Relaxed structures: Fm-3m KBr(110) on Im-3 IrP3(110)

3 cells of KBr(110) on 2 of IrP3(110), with [1-1-2] along [001]; the film is strained by +0.0% and +0.0% in the plane and +0.0% along its normal. The learned potential PET-MAD placed the film on the substrate, for up to three pairs of terminations. DFT then relaxed up to 6 Å on each side of the interface, with the rest of the substrate held and the rest of the film rigid, and the same atoms of each slab alone.

The interface (24 Br, 32 Ir, 24 K and 96 P atoms), relaxed in r2SCAN+rVV10:
176
Lattice="4.63 6.5479 0 -9.2601 6.5479 0 0 0 53.76" pbc="T T F"
Ir -5.734 6.607 6.633
Ir 1.211 6.607 6.633
P -2.92 3.401 7.245
P -6.832 8.446 7.171
P 0.113 8.446 7.171
P -5.235 9.949 7.245
P -6.838 4.897 7.564
P 0.107 4.897 7.564
P -1.164 2.177 8.441
P -4.564 6.794 8.449
P 2.382 6.794 8.449
P -3.479 8.725 8.441
P -8.208 5.834 9.101
P -1.263 5.834 9.101
Ir 1.155 1.664 9.158
P -5.569 3.976 9.237
P 1.376 3.976 9.237
Ir -3.417 4.891 9.199
Ir -1.16 8.212 9.158
Ir -5.732 11.438 9.199
P -2.391 3.036 10.107
P -6.005 7.76 10.055
P 0.941 7.76 10.055
P -4.706 9.584 10.107
P -6.896 4.879 10.796
P 0.049 4.879 10.796
P 0.033 1.418 11.225
P -3.629 6.042 11.226
P 3.316 6.042 11.226
P -2.282 7.966 11.225
Ir -1.157 3.274 12.036
Ir -5.788 6.548 12.036
Ir 1.157 6.548 12.036
Ir -3.473 9.822 12.036
P -2.346 5.139 12.824
P -7.942 7.047 12.824
P -0.997 7.047 12.824
P -4.661 11.686 12.824
P -2.346 1.659 13.256
P -4.661 8.207 13.256
P 0.031 3.523 14.045
P -5.627 5.344 14.045
P 1.318 5.344 14.045
P -2.284 10.071 14.045
P -3.633 2.569 14.833
P -5.948 9.117 14.833
P -0.997 0.705 14.909
Ir 1.157 1.637 14.871
Ir -3.473 4.911 14.871
Ir 3.473 4.911 14.871
P -3.312 7.253 14.909
Ir -1.157 8.185 14.871
P -1.318 4.478 15.697
P -6.976 6.298 15.697
P -0.031 6.298 15.697
P -3.633 11.025 15.697
P -2.284 1.615 16.486
P -4.599 8.163 16.486
P 0.997 2.775 16.918
P -4.599 4.683 16.918
P 2.346 4.683 16.918
P -1.318 9.323 16.918
Ir -1.157 3.274 17.706
Ir -5.788 6.548 17.706
Ir 1.157 6.548 17.706
Ir -3.473 9.822 17.706
P -3.312 3.773 18.495
P -6.976 8.412 18.495
P -0.031 8.412 18.495
P -5.627 10.321 18.495
P -6.976 4.933 18.927
P -0.031 4.933 18.927
P -0.997 2.07 19.716
P -4.599 6.797 19.716
P 2.346 6.797 19.716
P -3.312 8.618 19.716
Ir 1.157 1.637 20.542
Ir -3.473 4.911 20.542
Ir 3.473 4.911 20.542
P -8.264 5.843 20.504
P -1.318 5.843 20.504
Ir -1.157 8.185 20.542
P -5.627 3.979 20.58
P 1.318 3.979 20.58
P -2.346 3.025 21.368
P -5.949 7.751 21.368
P 0.997 7.751 21.368
P -4.661 9.572 21.368
P -6.914 4.889 22.157
P 0.031 4.889 22.157
P 0.031 1.409 22.589
P -3.633 6.049 22.589
P 3.312 6.049 22.589
P -2.284 7.957 22.589
Ir -1.159 3.266 23.388
Ir -5.787 6.542 23.355
Ir 1.155 6.544 23.368
Ir -3.472 9.811 23.377
P -2.341 5.145 24.194
P -7.941 7.037 24.186
P -0.997 7.047 24.201
P -4.66 11.687 24.185
P -4.675 8.214 24.602
P 2.267 8.215 24.617
P -5.604 5.285 25.28
P 1.326 5.296 25.314
P 0.024 3.462 25.399
P -2.262 9.999 25.364
P -3.624 2.624 26.208
Ir 3.437 4.947 26.234
Ir -3.513 4.964 26.232
P -5.956 9.157 26.176
P -1.031 0.751 26.314
P -3.348 7.315 26.31
Ir -8.084 8.177 26.255
Ir -1.135 8.193 26.278
P -6.824 6.152 26.946
P 0.116 6.168 26.993
P -3.638 11.005 26.976
P -1.345 4.491 27.052
P -2.301 1.778 27.869
P -4.65 8.342 27.85
P -5.096 4.999 28.129
P 1.871 4.921 28.171
P 0.971 2.89 28.257
P -1.339 9.46 28.314
Ir -3.484 9.946 28.888
Ir -1.137 3.363 28.954
K 0.98 6.912 30.618
Br -1.889 5.304 30.707
K -6.695 8.961 30.975
Br -0.663 1.583 31.072
K -5.056 4.549 31.184
Br -3.609 10.136 31.421
Br 1.803 4.672 33.261
Br -5.881 6.819 33.314
K -2.734 7.745 33.281
Br 0.291 8.907 33.334
K -4.458 12.438 33.335
K -1.254 3.58 33.377
Br -0.495 1.363 35.639
K -5.125 4.636 35.639
Br -2.039 5.728 35.639
K 1.048 6.819 35.639
K -6.669 9.002 35.639
Br -3.582 10.093 35.639
K -1.267 3.545 37.954
Br 1.82 4.636 37.954
Br -5.897 6.819 37.954
K -2.81 7.91 37.954
Br 0.276 9.002 37.954
K -4.354 12.276 37.954
Br -0.495 1.363 40.269
K -5.125 4.636 40.269
Br -2.039 5.728 40.269
K 1.048 6.819 40.269
K -6.669 9.002 40.269
Br -3.582 10.093 40.269
K -1.267 3.545 42.584
Br 1.82 4.636 42.584
Br -5.897 6.819 42.584
K -2.81 7.91 42.584
Br 0.276 9.002 42.584
K -4.354 12.276 42.584
Br -0.49 1.366 44.906
K -5.118 4.638 44.945
Br -2.034 5.731 44.906
K 1.055 6.82 44.945
K -6.662 9.003 44.945
Br -3.577 10.097 44.906
K -1.265 3.546 47.117
K -2.808 7.911 47.117
K -4.351 12.276 47.117
Br 1.825 4.637 47.175
Br -5.892 6.82 47.175
Br 0.282 9.002 47.175

The strained slab of Fm-3m KBr(110) alone (24 Br and 24 K atoms), relaxed in r2SCAN+rVV10:
48
Lattice="4.63 6.5479 0 -9.2601 6.5479 0 0 0 30.24" pbc="T T F"
Br -0.45 1.325 7.057
K -5.084 4.601 7.115
Br -1.993 5.69 7.057
K 1.089 6.784 7.115
K -6.627 8.966 7.115
Br -3.537 10.056 7.057
K -1.224 3.508 9.286
Br 1.859 4.603 9.324
Br -5.857 6.786 9.324
K -2.767 7.873 9.286
Br 0.316 8.968 9.324
K -4.311 12.239 9.286
Br -0.455 1.327 11.646
K -5.085 4.601 11.646
Br -1.998 5.692 11.646
K 1.088 6.784 11.646
K -6.628 8.966 11.646
Br -3.542 10.058 11.646
K -1.227 3.51 13.961
Br 1.86 4.601 13.961
Br -5.857 6.784 13.961
K -2.77 7.875 13.961
Br 0.317 8.966 13.961
K -4.313 12.24 13.961
Br -0.455 1.327 16.276
K -5.085 4.601 16.276
Br -1.998 5.692 16.276
K 1.088 6.784 16.276
K -6.628 8.966 16.276
Br -3.542 10.058 16.276
K -1.227 3.51 18.591
Br 1.86 4.601 18.591
Br -5.857 6.784 18.591
K -2.77 7.875 18.591
Br 0.317 8.966 18.591
K -4.313 12.24 18.591
Br -0.45 1.331 20.913
Br -1.993 5.696 20.913
Br -3.537 10.061 20.913
K -5.078 4.602 20.952
K 1.096 6.785 20.952
K -6.621 8.967 20.952
K -1.224 3.51 23.124
K -2.768 7.875 23.124
K -4.311 12.241 23.124
Br 1.865 4.602 23.183
Br -5.851 6.784 23.183
Br 0.322 8.967 23.183
